Relaxed structures: amorphous SiO2/HfO2 with an oxide layer of 75% Be and 25% Dy

Each slab has the added oxide between SiO2 below and HfO2 above. Learned potentials melted, quenched and relaxed it. DFT then relaxed only its middle, for up to 12 steps.

A slab (Be6Dy2Hf24O105Si24), relaxed in r2SCAN:
161
Lattice="10.5 0 0 0 10.5 0 0 0 28" pbc="T T F"
O 1.267 0.123 5.269
O 2.345 2.781 5.441
O 0.49 7.967 5.373
O 6.557 0.323 5.463
O 9.202 10.196 5.51
O 3.813 0.568 5.581
O 9.549 5.747 5.762
Si 0.176 9.542 5.841
Si 2.338 1.19 5.898
O 1.743 5.409 5.926
O 5.148 8.707 5.87
O 7.135 4.186 6.087
Si 5.132 10.328 6.126
O 4.388 4.452 6.154
Si 0.481 6.482 6.159
O 7.004 6.656 6.183
Si 2.765 4.144 6.296
Si 7.849 10.387 6.394
Si 8.097 5.47 6.463
Si 6.256 7.944 6.801
Si 5.749 4.013 6.977
O 7.51 8.94 7.065
O 1.971 1.234 7.482
O 5.652 2.505 7.531
O 0.181 9.492 7.455
O 7.8 0.941 7.656
O 0.517 6.892 7.733
O 5.297 0.058 7.752
O 2.685 3.723 7.866
O 8.501 5.274 8.038
O 5.387 7.601 8.132
Si 6.307 1.23 8.303
O 5.978 4.854 8.368
Si 0.326 8.301 8.523
Si 2.272 2.344 8.612
Si 7.303 5.244 9.229
O 1.813 8.461 9.183
O 0.921 2.837 9.398
Si 5.801 7.83 9.65
O 9.589 8.401 9.551
O 3.234 1.667 9.738
O 6.431 1.36 9.895
O 6.936 8.97 9.914
O 6.723 6.522 10.074
O 7.864 4.304 10.441
O 4.393 8.15 10.38
Si 2.733 8.35 10.522
Si 8.47 8.948 10.606
O 8.643 0.096 10.896
Si 0.918 3.132 10.988
O 2.565 9.853 11.13
Si 7.203 0.843 11.239
Si 2.841 0.936 11.164
O 2.15 7.189 11.417
O 1.611 4.462 11.476
O 1.422 1.669 11.591
O 9.905 3.047 11.602
Si 8.391 3.605 11.79
Be 1.963 5.842 11.971
O 8.448 8.155 11.961
O 7.606 2.211 12.074
O 6.39 10.393 12.223
O 3.922 1.165 12.292
O 4.935 6.194 12.474
Dy 6.475 7.715 12.851
O 8.413 4.442 13.183
Dy 10.14 1.188 13.327
O 4.215 3.859 13.57
Si 4.141 5.459 13.602
O 2.503 5.874 13.645
Hf 4.933 0.187 13.682
O 5.134 8.832 14.01
Be 5.388 3.151 14.104
O 1.48 1.794 14.217
O 0.054 5.577 14.231
O 0.771 9.913 14.183
O 5.962 1.743 14.435
Be 1.939 0.374 14.475
O 7.128 6.527 14.488
Si 9.332 4.535 14.559
O 9.992 3.065 14.799
Si 1.497 5.61 14.928
O 9.022 0.284 15.026
O 3.347 0.254 15.073
O 6.331 3.953 15.128
Be 1.061 2.808 15.224
O 4.617 5.929 15.16
Be 10.188 9.7 15.216
Si 6.252 5.585 15.375
Be 6.706 2.471 15.549
O 1.886 4.17 15.625
O 8.718 5.002 15.98
O 1.606 6.599 16.205
O 10.018 9.19 16.692
O 7.304 1.902 16.816
O 4.525 2.075 16.81
O 4.581 9.1 16.838
Hf 8.437 0.106 16.947
O 1.744 2.059 16.888
O 7.23 9.13 16.886
O 6.443 5.744 16.983
O 2.084 9.178 16.957
Hf 3.406 0.28 17.099
Hf 3.323 7.562 17.074
Hf 3.254 3.55 17.186
O 3.455 5.536 17.616
Hf 8.435 5.474 17.892
O 10.127 4.074 18.213
O 9.976 6.746 18.25
O 9.957 0.58 18.343
Hf 1.069 5.658 18.343
Hf 0.672 9.241 18.321
Hf 6.004 2.011 18.404
Hf 6.002 9.05 18.381
Hf 0.543 2.227 18.501
O 4.837 0.341 18.605
O 4.754 3.668 18.669
Hf 5.4 5.598 18.674
O 4.643 7.462 18.681
O 1.98 7.456 18.822
O 7.331 0.331 18.91
O 1.995 0.363 18.861
O 2.064 3.747 18.874
O 7.338 4.03 18.893
O 7.271 7.083 18.925
O 0.902 2.088 20.538
O 6.148 2.094 20.544
O 0.893 5.592 20.542
O 6.145 5.588 20.529
O 0.895 9.082 20.544
O 6.148 9.084 20.537
O 3.426 2.086 20.737
O 8.674 2.09 20.732
O 3.419 5.588 20.73
O 8.672 5.59 20.741
O 3.423 9.086 20.732
O 8.673 9.091 20.745
Hf 2.31 0.336 21.023
Hf 7.561 0.34 21.028
Hf 2.309 3.837 21.021
Hf 7.558 3.841 21.022
Hf 2.305 7.337 21.026
Hf 7.56 7.339 21.022
Hf 4.894 2.087 22.127
Hf 10.145 2.09 22.121
Hf 4.896 5.587 22.114
Hf 10.143 5.589 22.129
Hf 4.894 9.085 22.119
Hf 10.146 9.089 22.131
O 0.939 0.339 22.494
O 6.187 0.337 22.495
O 0.938 3.841 22.494
O 3.747 3.839 22.547
O 6.188 3.844 22.494
O 0.937 7.34 22.504
O 3.747 7.337 22.546
O 6.187 7.334 22.49
O 3.748 0.335 22.55
O 8.999 0.346 22.556
O 8.996 3.838 22.551
O 8.995 7.34 22.556

A slab (Be6Dy2Hf24O105Si24), relaxed in r2SCAN:
161
Lattice="10.5 0 0 0 10.5 0 0 0 28" pbc="T T F"
O 7.506 3.908 5.164
O 10.264 2.8 5.442
O 5.923 6.235 5.354
Si 6.281 4.722 5.925
Si 8.931 3.667 5.95
O 4.933 3.802 5.997
O 3.517 6.931 5.983
O 5.306 8.948 5.996
O 1.143 0.468 6.072
O 2.437 2.69 6.078
Si 5.055 7.336 6.22
O 4.754 1.205 6.29
O 9.44 5.187 6.26
Si 0.943 2.064 6.357
O 1.452 8.335 6.478
Si 3.985 2.627 6.627
O 1.377 5.684 6.803
Si 2.263 7.018 6.986
Si 4.836 10.209 6.954
Si 1.723 9.815 7.057
O 8.547 2.899 7.333
O 6.855 5.044 7.415
O 3.308 9.922 7.382
Si 10.419 5.594 7.481
O 5.298 7.05 7.807
O 0.447 2.175 7.927
O 3.798 2.827 8.231
O 10.167 6.987 8.258
O 5.816 10.239 8.26
Si 6.586 6.3 8.399
Si 9.658 3 8.512
O 7.691 7.498 8.464
O 1.031 9.946 8.478
O 2.628 7.058 8.566
O 10.247 4.505 8.664
Si 9.072 7.434 9.331
Si 5.851 0.338 9.786
O 5.65 1.972 9.784
Si 4.217 2.787 9.754
O 6.233 5.799 9.903
O 9.372 2.371 9.958
O 9.665 8.797 9.956
Si 0.617 9.551 9.965
Si 2.47 7.207 10.176
O 4.161 4.299 10.251
O 8.883 6.259 10.416
O 1.84 8.677 10.549
O 3.142 1.923 10.635
O 7.185 10.43 10.621
O 4.012 7.014 10.652
O 4.626 10.293 10.724
Si 4.864 5.641 10.779
O 0.416 0.38 10.879
O 1.56 6.173 10.984
Si 10.06 1.672 11.255
Si 3.827 0.865 11.652
Si 8.703 5.733 11.916
O 8.724 1.309 12.198
O 8.397 4.207 12.211
Si 7.742 10.472 12.163
O 0.208 2.705 12.338
O 5.09 5.446 12.355
Be 1.081 6.31 12.395
O 4.809 1.82 12.583
O 7.523 6.692 12.603
O 8.542 9.177 12.619
O 2.868 0.051 12.661
O 10.023 6.22 12.751
Be 9.152 3.063 12.883
Be 6.131 6.218 13.034
O 6.58 0.122 13.305
Be 8.109 7.964 13.346
O 1.777 6.432 13.796
Si 5.613 1.297 13.898
Be 0.641 2.772 14.04
Si 2.751 0.394 14.246
O 2.01 1.854 14.357
O 9.504 2.914 14.415
O 5.707 6.659 14.444
O 6.61 2.33 14.663
O 4.36 0.588 14.784
Dy 3.576 5.927 14.797
Dy 10.399 6.039 14.911
O 8.083 7.739 14.921
O 1.878 9.776 15.007
O 4.103 3.809 15.108
O 1.28 3.981 15.143
Be 2.697 3.037 15.21
O 8.059 5.268 15.231
Si 6.908 6.46 15.515
Hf 8.07 3.274 15.737
O 10.293 7.781 16.399
O 3.414 7.671 16.519
O 6.077 5.332 16.627
O 6.578 7.623 16.731
Hf 8.409 8.909 16.664
O 2.818 2.564 16.811
O 9.983 10.267 16.839
O 10.189 5.248 16.941
Hf 1.319 9.198 16.868
O 6.628 10.168 16.911
O 2.971 5.125 16.981
O 9.647 2.656 17.109
Hf 4.716 3.778 17.079
Hf 4.834 9.046 17.232
O 3.151 10.196 17.172
O 6.756 2.754 17.263
Hf 1.108 3.844 17.282
O 8.455 7.878 18.336
Hf 6.443 1.131 18.399
Hf 10.075 1.149 18.382
Hf 2.956 1.262 18.42
Hf 6.553 6.354 18.448
Hf 3.081 6.561 18.37
Hf 10.09 6.581 18.385
O 1.402 7.712 18.374
O 4.676 2.337 18.533
O 1.214 2.401 18.713
O 4.849 7.697 18.688
O 4.851 5.116 18.84
O 1.218 10.386 18.761
O 8.275 0.352 18.899
O 1.293 5.196 18.904
O 8.258 5.351 18.886
O 4.876 10.361 18.891
O 3.038 1.128 20.542
O 6.539 1.132 20.542
O 10.039 1.127 20.543
O 3.037 6.376 20.526
O 6.534 6.38 20.525
O 10.041 6.376 20.529
O 3.038 3.846 20.727
O 10.042 3.846 20.724
O 6.54 3.851 20.729
O 3.037 9.101 20.733
O 6.539 9.105 20.736
O 10.037 9.101 20.733
Hf 1.29 4.963 21.008
Hf 4.788 4.962 21.007
Hf 8.291 4.963 21.005
Hf 1.288 10.215 21.025
Hf 4.788 10.215 21.024
Hf 8.289 10.216 21.026
Hf 3.039 2.378 22.124
Hf 6.54 2.381 22.124
Hf 10.041 2.381 22.123
Hf 3.037 7.622 22.115
Hf 6.537 7.623 22.115
Hf 10.038 7.624 22.116
O 1.292 1.081 22.501
O 4.789 1.081 22.5
O 8.289 1.083 22.501
O 1.288 3.525 22.542
O 4.787 3.524 22.54
O 8.292 3.526 22.539
O 1.291 6.327 22.485
O 4.787 6.326 22.483
O 8.286 6.328 22.479
O 1.286 8.768 22.546
O 4.786 8.767 22.544
O 8.289 8.769 22.548

A slab (Be6Dy2Hf24O105Si24), relaxed in r2SCAN:
161
Lattice="10.5 0 0 0 10.5 0 0 0 28" pbc="T T F"
O 0.204 5.249 5.239
O 2.096 7.242 5.372
O 9.776 2.42 5.494
O 7.091 1.838 5.64
O 10 7.893 5.595
O 7.37 8.236 5.577
O 4.869 7.239 5.708
O 8.949 10.359 5.703
Si 0.604 6.722 5.86
Si 8.625 1.405 6.126
Si 10.411 3.842 6.076
O 4.255 3.054 6.244
Si 3.409 7.758 6.217
Si 8.78 8.806 6.176
O 3.461 9.398 6.242
Si 6.324 7.329 6.43
Si 5.748 2.313 6.527
O 7.015 5.874 6.619
O 1.421 3.504 6.659
O 5.224 0.851 7.048
O 9.135 4.276 6.989
O 2.651 1.291 7.235
Si 2.862 2.906 7.166
Si 3.783 0.12 7.273
O 6.499 3.457 7.399
Si 7.624 4.631 7.443
O 0.657 6.54 7.477
O 3.221 7.095 7.695
O 8.755 1.414 7.769
O 8.639 8.682 7.825
O 6.136 8.044 7.894
Si 1.826 6.92 8.519
O 3.176 3.6 8.624
O 3.758 9.966 8.734
Si 7.291 8.768 8.784
O 7.843 4.937 9.007
O 7.026 10.352 9.032
Si 8.123 1.074 9.267
O 1.768 8.324 9.344
O 1.61 5.591 9.551
O 7.775 2.521 9.916
Si 2.535 4.242 9.921
Si 3.179 8.993 9.91
O 7.652 8.111 10.179
Si 8.163 4.091 10.336
O 9.043 0.455 10.541
O 9.742 4.37 10.543
O 3.897 7.599 10.516
Be 10.496 5.632 10.561
O 1.75 3.075 10.679
O 3.705 4.909 10.795
O 3.236 9.972 11.177
O 0.043 6.932 11.261
O 7.237 4.676 11.494
Si 3.835 6.344 11.527
Dy 9.026 8.402 11.813
Be 6.759 5.976 12.003
Si 9.071 1.109 12.08
Si 1.256 2.556 12.142
O 10.185 2.266 12.194
O 1.176 8.992 12.319
O 5.168 6.153 12.409
Be 0.896 7.463 12.498
Si 2.312 10.088 12.522
O 1.942 1.166 12.556
O 7.691 1.801 12.55
O 2.498 6.388 12.601
O 7.446 7.176 12.688
O 9.329 10.341 13.047
O 1.637 3.831 13.086
O 5.616 0.479 13.437
Si 2.299 5.136 13.724
O 10.415 7.275 13.749
Be 4.878 9.723 13.7
Si 6.761 1.492 13.838
O 3.273 9.746 13.837
Be 5.123 5.715 13.915
O 5.411 8.387 14.086
O 3.837 4.844 14.212
Si 6.837 7.652 14.15
O 6.114 2.823 14.533
O 6.355 6.12 14.73
O 8.007 8.572 14.728
O 1.371 5.63 14.959
O 7.724 1.043 15.127
Si 10.313 6.48 15.133
O 2.662 1.993 15.176
O 0.835 9.566 15.196
Hf 9.363 10.067 15.25
Hf 4.215 3.041 15.395
O 8.92 5.75 15.44
Hf 2.586 9.342 15.799
O 10.102 1.021 16.587
O 4.994 1.486 16.6
O 0.317 7.107 16.583
Hf 6.92 2.183 16.75
Hf 7.226 5.594 16.68
O 5.714 4.082 16.763
O 3.147 4.158 16.769
O 3.15 7.643 16.79
Dy 1.498 2.178 17.025
O 6.183 7.282 17.031
O 9.206 9.141 16.969
O 0.573 4.191 17.053
O 2.812 0.042 17.323
O 8.178 3.635 17.294
Hf 1.86 5.808 17.252
O 7.526 0.66 17.875
O 8.531 6.03 18.189
Hf 4.729 7.397 18.305
Hf 9.543 0.29 18.427
Hf 4.306 0.858 18.45
Hf 9.624 7.761 18.41
Be 7.046 9.773 18.426
Hf 4.427 4.1 18.472
Hf 9.706 4.239 18.451
O 3.291 5.866 18.645
O 3.102 2.4 18.661
O 5.509 9.43 18.745
O 0.009 2.275 18.878
O 5.724 2.392 18.888
O 5.755 5.696 18.933
O 0.523 5.937 18.901
O 0.424 9.338 18.932
O 8.224 9.147 19.137
O 4.492 0.576 20.568
O 9.744 0.578 20.566
O 4.492 4.077 20.569
O 9.743 4.076 20.564
O 4.493 7.575 20.565
O 9.742 7.582 20.566
O 1.772 0.581 20.761
O 7.022 0.574 20.766
O 1.771 4.08 20.763
O 7.019 4.073 20.763
O 1.77 7.582 20.758
O 7.021 7.578 20.764
Hf 0.657 2.33 21.049
Hf 0.657 5.831 21.046
Hf 0.654 9.331 21.047
Hf 5.906 2.324 21.052
Hf 5.907 5.825 21.051
Hf 5.906 9.326 21.052
Hf 8.494 4.075 22.15
Hf 3.24 7.579 22.149
Hf 3.24 0.578 22.152
Hf 8.494 0.575 22.154
Hf 3.243 4.078 22.154
Hf 8.493 7.578 22.152
O 4.537 2.326 22.526
O 9.788 2.329 22.522
O 4.539 5.83 22.525
O 9.789 5.83 22.519
O 4.531 9.326 22.52
O 9.785 9.331 22.522
O 2.095 2.33 22.578
O 7.347 2.326 22.579
O 2.097 5.831 22.573
O 7.349 5.825 22.575
O 2.09 9.33 22.577
O 7.342 9.327 22.585

A slab (Be6Dy2Hf24O105Si24), relaxed in r2SCAN:
161
Lattice="10.5 0 0 0 10.5 0 0 0 28" pbc="T T F"
O 7.592 0.254 5.342
O 5.003 0.852 5.332
O 8.409 8.034 5.347
O 2.281 0.068 5.619
O 10.147 10.115 5.568
O 7.334 5.437 5.719
O 4.732 4.597 5.782
O 6.743 2.852 5.888
Si 8.635 9.6 5.87
Si 6.46 1.243 6.002
Si 3.574 0.929 6.131
O 3.147 2.494 6.085
O 2.041 4.934 6.056
O 9.927 5.965 6.152
Si 8.407 6.592 6.178
Si 6.264 4.363 6.337
Si 3.355 4.049 6.471
Si 0.918 10.482 6.517
Si 0.693 5.272 6.923
O 0.814 1.424 7.239
O 8.428 9.501 7.479
O 3.861 0.274 7.606
O 6.341 0.931 7.595
O 0.218 3.897 7.588
O 7.872 6.981 7.67
O 0.94 9.397 7.721
O 5.873 8.886 7.786
O 6.105 4.55 7.969
O 3.555 4.084 8.096
O 1.153 6.205 8.151
Si 7.405 8.448 8.174
Si 5.293 10.36 8.247
Si 0.314 2.493 8.329
O 9.287 2.164 8.722
Si 4.897 4.13 9.01
Si 0.503 9.282 9.279
O 5.223 2.697 9.718
Si 1.162 6.519 9.71
O 9.799 10.276 9.657
O 1.035 2.644 9.781
O 0.115 7.781 9.767
O 7.638 8.553 9.754
O 4.992 10.362 9.801
Si 8.936 1.098 9.919
O 7.306 1.017 10.029
O 1.839 9.701 10.106
O 4.932 5.228 10.202
O 0.966 5.132 10.461
O 2.503 6.989 10.468
Si 6.3 2.092 10.746
Si 0.645 3.68 11.015
Si 7.414 8.215 11.319
O 9.315 1.554 11.438
O 6.894 6.694 11.383
Si 5.12 10.204 11.374
O 7.21 3.162 11.491
O 9.622 4.029 11.478
Si 5.485 5.904 11.619
Si 2.15 9.667 11.67
O 6.188 9.158 11.812
O 5.489 1.235 11.951
O 3.684 10.004 11.992
Si 8.678 2.908 12.122
Si 2.744 6.886 12.103
O 4.363 7.002 12.098
O 8.699 8.645 12.215
O 1.351 3.025 12.324
O 1.251 0.21 12.455
O 1.947 8.299 12.556
O 5.686 4.848 12.767
Be 1.143 1.624 12.951
O 2.21 5.752 13.08
Be 4.549 1.615 13.453
O 3.982 2.974 13.587
O 8.701 2.797 13.707
Be 4.734 4.305 13.753
Si 8.744 9.159 13.8
O 9.426 0.142 14.108
O 7.203 9.098 14.237
Dy 2.092 3.896 14.371
O 4.343 0.569 14.536
O 1.071 1.607 14.498
Dy 1.09 9.72 14.575
O 9.818 8.263 14.66
O 4.062 5.129 14.913
O 3.956 8.16 14.902
Be 4.603 9.578 14.87
Be 3.627 6.637 15.1
Hf 9.65 2.001 15.219
O 0.138 3.776 15.53
Be 6.954 9.472 15.628
O 5.538 9.726 16.206
O 2.955 3.001 16.515
O 5.532 2.962 16.541
O 0.328 9.821 16.534
O 8.453 2.949 16.609
O 2.95 6.557 16.58
O 8.097 9.676 16.593
Hf 4.292 1.276 16.733
O 8.262 6.438 16.681
O 0.279 6.492 16.656
O 3.006 10.006 16.692
O 5.451 6.485 16.804
Hf 9.565 4.84 16.941
Hf 9.617 8.18 16.917
Hf 4.46 4.67 16.998
Hf 4.322 8.192 17.103
O 0.626 1.411 17.968
O 5.785 1.071 18.084
Hf 7.066 2.844 18.122
Hf 1.574 10.106 18.145
Hf 1.785 2.937 18.231
Hf 1.666 6.5 18.18
Hf 6.953 6.469 18.218
O 0.607 4.603 18.257
Hf 7.076 10.006 18.295
O 5.936 4.625 18.398
O 0.578 8.254 18.423
O 5.851 8.32 18.442
O 3.163 1.285 18.578
O 8.399 4.679 18.641
O 3.164 4.751 18.602
O 8.228 1.185 18.73
O 3.084 8.15 18.669
O 8.401 8.186 18.664
O 1.971 2.954 20.307
O 7.219 2.958 20.318
O 1.968 6.458 20.311
O 7.215 6.46 20.324
O 1.966 9.949 20.307
O 7.214 9.953 20.32
O 4.499 2.954 20.508
O 9.746 2.956 20.512
O 4.498 6.454 20.505
O 9.744 6.455 20.512
O 4.495 9.951 20.513
O 9.742 9.951 20.516
Hf 3.386 1.202 20.79
Hf 8.634 1.203 20.802
Hf 3.384 4.703 20.79
Hf 8.632 4.704 20.804
Hf 3.381 8.202 20.793
Hf 8.628 8.204 20.806
Hf 0.724 2.952 21.895
Hf 5.969 2.952 21.901
Hf 0.719 6.452 21.898
Hf 5.963 6.453 21.905
Hf 0.722 9.949 21.897
Hf 5.968 9.951 21.905
O 2.017 1.2 22.261
O 4.822 1.204 22.324
O 7.264 1.205 22.273
O 10.077 1.203 22.324
O 2.017 4.699 22.264
O 4.821 4.705 22.321
O 7.264 4.7 22.279
O 10.076 4.706 22.326
O 2.017 8.205 22.271
O 4.82 8.2 22.324
O 7.264 8.207 22.284
O 10.075 8.2 22.328

A slab (Be6Dy2Hf24O105Si24), relaxed in r2SCAN:
161
Lattice="10.5 0 0 0 10.5 0 0 0 28" pbc="T T F"
O 1.678 7.81 5.363
O 2.26 10.498 5.596
O 1.025 2.388 5.806
O 9.948 6.637 5.829
O 1.518 5.007 5.861
O 4.038 8.484 6.015
O 7.526 5.428 6.134
Si 1.042 6.544 6.145
Si 2.509 8.99 6.121
Si 2.102 1.363 6.471
O 3.497 2.172 6.461
O 5.747 3.474 6.536
O 5.216 6.1 6.496
O 5.687 0.768 6.621
Si 0.705 3.779 6.581
O 9.637 4.157 6.554
Si 9.001 5.64 6.683
Si 6.244 4.941 6.982
Si 4.938 7.596 7.024
Si 4.978 2.168 7.076
O 6.199 8.6 7.296
O 1.365 6.654 7.744
O 2.074 9.091 7.674
Si 6.011 10.142 7.763
O 1.629 1.094 8.02
O 0.963 3.523 8.183
O 8.922 6.267 8.175
O 7.383 0.137 8.43
O 4.189 7.248 8.392
O 9.574 1.588 8.479
O 6.573 4.87 8.589
O 4.911 2.234 8.719
Si 1.471 7.997 8.669
Si 0.591 2.062 8.823
O 4.709 10.22 8.788
O 10.448 8.305 9.096
Si 8.236 1.189 9.298
Si 7.94 5.609 9.354
Si 4.536 1.01 9.736
O 7.345 2.439 9.713
Si 3.795 7.071 9.926
O 3.721 5.457 10.043
O 2.357 7.796 10.009
O 8.008 7.043 10.178
O 8.577 4.526 10.342
O 3.048 0.971 10.363
Si 9.595 7.579 10.396
O 0.83 2.344 10.451
O 8.719 0.464 10.618
O 5.513 1.193 11.017
O 10.489 6.396 11.028
Si 6.485 2.518 11.076
O 5.551 3.822 11.133
O 4.7 7.619 11.182
Si 2.228 2.006 11.252
Si 4.132 4.54 11.289
O 2.952 3.438 11.4
O 9.298 8.634 11.605
Dy 10.138 4.457 11.741
Si 9.438 10.204 11.825
O 0.485 0.115 11.884
O 7.397 2.461 12.387
O 4.165 5.506 12.58
Si 4.537 7.097 12.729
O 2.197 1.578 12.857
O 8.599 0.249 13.131
Be 0.987 0.485 13.231
O 9.817 2.659 13.42
Si 8.419 1.823 13.476
O 3.328 7.816 13.536
O 6.92 4.899 13.626
O 5.771 7.288 13.788
O 10.241 5.093 13.899
Be 7.098 6.379 13.906
Be 2.019 7.29 14.141
Si 2.961 2.436 14.151
O 2.396 3.904 14.177
O 4.596 2.358 14.307
Be 9.843 6.521 14.261
O 0.523 7.752 14.279
O 0.358 10.445 14.488
Be 10.243 3.681 14.622
O 8.366 6.825 14.69
O 7.696 2.065 14.922
Hf 6.062 3.866 14.952
O 2.462 1.417 15.287
Be 3.008 4.875 15.275
O 2.412 6.436 15.337
Si 0.314 9.064 15.293
O 4.61 5.177 15.38
Hf 4.468 7.322 15.768
O 10.335 3.022 16.103
Dy 4.594 0.849 16.212
O 4.013 9.219 16.196
O 9.62 8.469 16.251
O 7.109 4.877 16.424
O 1.471 9.436 16.414
O 6.595 10.348 16.592
O 2.495 4.429 16.716
Hf 1.096 1.305 16.825
O 10.082 5.687 16.838
Hf 8.225 6.629 16.756
O 6.217 7.492 16.827
O 9.771 0.445 16.924
Hf 7.96 1.277 16.855
O 6.004 2.515 16.884
Hf 1.539 6.269 17.24
O 3.179 1.624 17.65
O 3.408 7.187 17.601
Hf 9.953 3.943 18.049
Hf 2.814 9.081 18.078
O 8.286 2.713 18.192
Hf 6.568 3.977 18.199
Hf 6.53 9.088 18.173
Hf 9.956 9.229 18.188
O 8.287 7.935 18.31
O 0.932 2.572 18.374
Hf 2.883 3.458 18.353
O 1.009 7.84 18.381
O 4.674 9.957 18.643
O 4.675 4.545 18.652
O 8.196 5.21 18.668
O 1.205 10.416 18.67
O 8.07 10.423 18.68
O 1.237 5.009 18.773
O 2.921 9.119 20.341
O 6.418 9.122 20.342
O 9.921 9.124 20.34
O 2.919 3.869 20.352
O 6.422 3.869 20.354
O 9.922 3.871 20.356
O 2.92 1.145 20.536
O 6.42 1.146 20.54
O 9.92 1.15 20.538
O 2.921 6.393 20.547
O 6.422 6.394 20.545
O 9.921 6.396 20.536
Hf 1.17 0.031 20.823
Hf 4.669 0.029 20.822
Hf 8.171 0.032 20.823
Hf 1.17 5.279 20.836
Hf 4.671 5.279 20.837
Hf 8.171 5.278 20.838
Hf 2.921 2.611 21.932
Hf 6.421 2.611 21.934
Hf 9.921 2.612 21.936
Hf 2.921 7.868 21.928
Hf 6.422 7.868 21.928
Hf 9.921 7.866 21.923
O 1.172 3.905 22.308
O 4.669 3.905 22.307
O 8.17 3.904 22.31
O 1.169 9.157 22.294
O 4.669 9.158 22.295
O 8.167 9.157 22.291
O 1.171 1.462 22.354
O 4.669 1.463 22.352
O 8.171 1.462 22.356
O 1.166 6.717 22.358
O 4.671 6.718 22.361
O 8.175 6.719 22.358

A slab (Be6Dy2Hf24O105Si24), relaxed in r2SCAN:
161
Lattice="10.5 0 0 0 10.5 0 0 0 28" pbc="T T F"
O 0.426 2.668 5.194
O 3.056 2.138 5.316
O 5.72 2.302 5.259
O 8.345 2.953 5.346
O 6.562 4.777 5.824
Si 6.883 3.196 5.954
Si 4.426 1.811 6.107
Si 1.737 2.535 6.149
Si 9.728 3.36 6.054
O 4.343 6.039 6.149
O 10.031 4.957 6.179
O 3.531 8.483 6.227
O 1.696 6.511 6.328
O 4.562 0.267 6.483
Si 3.181 6.99 6.729
O 1.871 3.975 6.918
Si 5.746 5.693 6.873
Si 0.891 5.282 7.019
O 1.403 1.349 7.226
Si 4.098 9.515 7.35
O 6.633 6.939 7.361
O 4.299 2.592 7.53
O 6.863 2.815 7.549
O 9.836 2.84 7.609
O 9.449 0.381 8.084
Si 0.095 1.511 8.181
O 5.412 4.876 8.235
O 5.341 8.984 8.239
Si 5.512 3.273 8.349
O 3.284 7.019 8.363
O 7.892 8.933 8.411
O 2.936 9.624 8.501
O 0.522 5.616 8.558
Si 6.588 8.017 8.565
Si 8.353 10.292 9.073
O 0.471 8.775 9.227
Be 1.882 9.212 9.383
O 7.291 0.918 9.526
O 0.628 1.313 9.701
O 5.487 2.795 9.872
Si 0.972 5.02 10.024
O 9.139 6.982 9.998
Si 3.15 7.123 10.004
O 6.61 7.389 10.013
O 1.752 3.56 10.091
Si 9.913 8.308 10.292
O 8.927 9.74 10.522
Si 6.425 1.722 10.61
O 2.057 6.065 10.553
Be 7.799 6.704 10.646
O 2.592 8.529 10.656
Si 1.414 2.147 10.833
O 4.431 6.831 10.988
O 10.344 4.827 11.209
O 5.584 0.729 11.525
O 2.6 1.328 11.581
O 7.356 2.612 11.614
O 10.349 8.363 11.873
O 0.27 2.371 11.993
O 7.752 6.144 12.071
Si 10.336 3.852 12.497
Si 4.55 7.399 12.478
Dy 1.74 8.724 12.722
Hf 4.084 0.613 12.758
O 4.582 9.051 12.786
Dy 8.877 9.833 12.768
Si 7.708 2.623 13.177
O 8.938 3.677 13.303
O 3.164 7.083 13.254
Si 7.316 6.746 13.445
O 5.659 6.837 13.522
O 7.898 1.107 13.714
O 0.79 4.322 13.697
O 7.719 8.312 13.742
O 0.117 9.837 14.072
O 4.927 1.349 14.325
O 2.867 10.091 14.303
O 6.862 3.229 14.447
O 1.159 7.532 14.539
Be 2.571 6.699 14.647
O 7.872 5.875 14.719
O 2.075 2.313 14.931
Si 1.612 3.857 15.005
Be 7.887 4.33 14.984
O 2.582 5.174 15.122
Hf 4.412 8.929 15.071
Si 0.242 8.678 15.217
O 6.269 9.772 15.291
Be 7.563 8.73 15.375
Hf 6.565 1.3 15.528
O 9.275 8.217 15.673
O 3.465 7.383 15.956
Hf 2.162 0.691 16.202
O 8.539 4.129 16.364
O 8.305 0.62 16.457
O 0.955 4.052 16.522
O 0.968 9.354 16.529
O 7.134 7.85 16.552
Hf 8.822 6.358 16.672
O 3.832 9.954 16.677
O 0.4 6.597 17.029
O 0.373 1.371 17.19
O 6.061 2.425 17.238
O 4.222 4.855 17.189
Hf 2.324 5.752 17.154
O 2.981 1.874 17.535
Si 9.372 0.772 17.64
O 7.145 5.708 17.732
Be 5.483 5.604 17.907
Hf 7.57 3.668 18.146
Hf 0.349 3.239 18.299
Hf 4.158 3.215 18.288
Hf 0.472 8.294 18.333
O 5.128 7.024 18.436
O 9.028 7.453 18.434
Hf 3.835 8.683 18.354
O 8.992 2.118 18.5
O 2.319 7.248 18.502
Hf 6.969 7.875 18.504
O 9.543 10.002 18.643
O 2.194 4.314 18.759
O 9.423 4.56 18.788
O 5.734 9.514 18.804
O 2.159 9.742 18.86
O 5.767 4.342 18.968
O 0.487 3.311 20.469
O 3.989 3.311 20.465
O 7.497 3.309 20.469
O 0.486 8.563 20.458
O 3.988 8.563 20.459
O 7.492 8.558 20.461
O 7.49 0.586 20.65
O 0.486 0.59 20.652
O 3.991 0.589 20.655
O 0.485 5.837 20.661
O 3.986 5.836 20.662
O 7.489 5.835 20.661
Hf 2.236 9.975 20.939
Hf 5.739 9.972 20.942
Hf 9.238 9.969 20.939
Hf 2.234 4.722 20.951
Hf 5.737 4.724 20.953
Hf 9.237 4.718 20.956
Hf 0.486 2.054 22.048
Hf 3.989 2.058 22.047
Hf 7.49 2.051 22.048
Hf 0.485 7.31 22.044
Hf 3.985 7.311 22.045
Hf 7.488 7.308 22.047
O 2.239 3.349 22.422
O 5.737 3.35 22.422
O 9.238 3.346 22.43
O 2.234 8.602 22.411
O 5.733 8.604 22.417
O 9.237 8.601 22.417
O 2.237 0.908 22.467
O 5.742 0.907 22.471
O 9.236 0.903 22.468
O 2.234 6.161 22.475
O 5.737 6.163 22.474
O 9.235 6.159 22.478
